Relaxed surfaces of Be3B2C (Pnma)

Miller indices refer to the conventional cell with roughly a = 12.2 Å, b = 3.0 Å, c = 4.3 Å. A slab's termination, or an adsorbate's site, needn't be the most stable one. Unless it was free, the lattice is the bulk crystal's, which may come from another functional.

A (401) slab (40 B, 60 Be and 20 C atoms), relaxed in r2SCAN:
120
Lattice="3.0364 0 0 0 21.2355 0 0 0 24.8223" pbc="T T F"
Be 0.759 6.467 6.715
Be 2.277 9.427 6.744
Be 0.759 1.295 6.85
Be 2.277 3.904 6.905
Be 0.759 12.017 6.869
Be 2.277 14.554 6.865
B 0.759 17.084 7.017
B 2.277 19.732 6.98
B 2.277 7.567 7.137
B 2.277 17.97 7.118
B 0.759 8.417 7.203
B 0.759 20.598 7.176
C 0.759 15.463 7.317
C 2.277 2.146 7.398
C 0.759 4.782 7.363
B 0.759 10.211 7.358
C 2.277 12.818 7.389
Be 2.277 0.312 7.889
Be 2.277 5.698 7.931
Be 0.759 18.908 7.926
Be 0.759 2.999 7.996
B 2.277 10.986 7.999
Be 0.759 13.71 8.039
Be 2.277 16.271 8.03
Be 2.277 7.541 9.228
B 2.277 2.077 9.304
Be 0.759 4.818 9.254
Be 0.759 9.95 9.291
Be 2.277 12.77 9.3
Be 2.277 18.092 9.294
B 0.759 20.683 9.332
Be 0.759 15.444 9.391
B 2.277 0.301 9.796
C 0.759 18.995 9.847
B 0.759 2.911 9.893
C 2.277 5.679 9.902
B 2.277 11.024 9.853
C 2.277 16.357 9.865
C 0.759 8.311 10.019
B 0.759 13.682 10.008
Be 2.277 3.914 10.458
Be 0.759 6.577 10.469
Be 2.277 9.144 10.536
B 0.759 11.822 10.495
Be 0.759 17.196 10.523
Be 2.277 19.804 10.537
Be 0.759 1.204 10.551
B 2.277 14.396 10.673
B 0.759 3.022 11.711
Be 2.277 16.272 11.742
Be 2.277 0.329 11.802
B 2.277 5.63 11.753
Be 0.759 8.335 11.813
Be 2.277 10.928 11.774
Be 0.759 18.917 11.829
Be 0.759 13.575 11.864
B 2.277 3.826 12.318
C 0.759 11.799 12.302
C 0.759 1.212 12.418
B 0.759 6.421 12.394
B 2.277 14.57 12.429
C 2.277 19.779 12.404
C 2.277 9.192 12.521
B 0.759 17.165 12.504
Be 2.277 2.074 12.993
Be 2.277 7.416 12.958
Be 0.759 10.063 13.049
Be 2.277 12.656 13.01
Be 0.759 20.662 13.02
Be 0.759 4.719 13.08
B 0.759 15.361 13.07
B 2.277 17.969 13.112
B 0.759 6.595 14.149
Be 0.759 1.187 14.285
Be 2.277 3.795 14.299
B 2.277 9.169 14.327
Be 0.759 11.847 14.286
Be 2.277 19.787 14.271
Be 2.277 14.413 14.354
Be 0.759 17.077 14.364
B 2.277 7.309 14.814
C 2.277 12.679 14.803
C 0.759 15.312 14.92
B 2.277 18.08 14.929
C 2.277 1.996 14.976
C 0.759 4.634 14.957
B 0.759 9.967 14.969
B 0.759 20.69 15.026
Be 2.277 5.547 15.432
B 2.277 0.308 15.491
Be 0.759 2.898 15.529
Be 0.759 8.221 15.522
Be 2.277 11.041 15.531
B 0.759 18.914 15.519
Be 0.759 13.45 15.594
Be 2.277 16.173 15.568
Be 0.759 4.72 16.793
Be 2.277 7.281 16.783
B 0.759 10.004 16.823
Be 2.277 17.992 16.826
Be 2.277 2.083 16.897
Be 0.759 15.293 16.891
Be 0.759 20.679 16.934
C 0.759 8.173 17.433
C 0.759 18.845 17.425
C 2.277 5.528 17.505
B 2.277 10.78 17.464
C 2.277 16.208 17.459
B 2.277 0.393 17.646
B 2.277 12.574 17.619
B 0.759 3.021 17.704
B 0.759 13.424 17.685
B 0.759 1.259 17.842
B 2.277 3.907 17.805
Be 0.759 17.087 17.918
Be 0.759 6.437 17.957
Be 2.277 8.974 17.953
Be 2.277 19.696 17.972
Be 0.759 11.564 18.078
Be 2.277 14.524 18.107
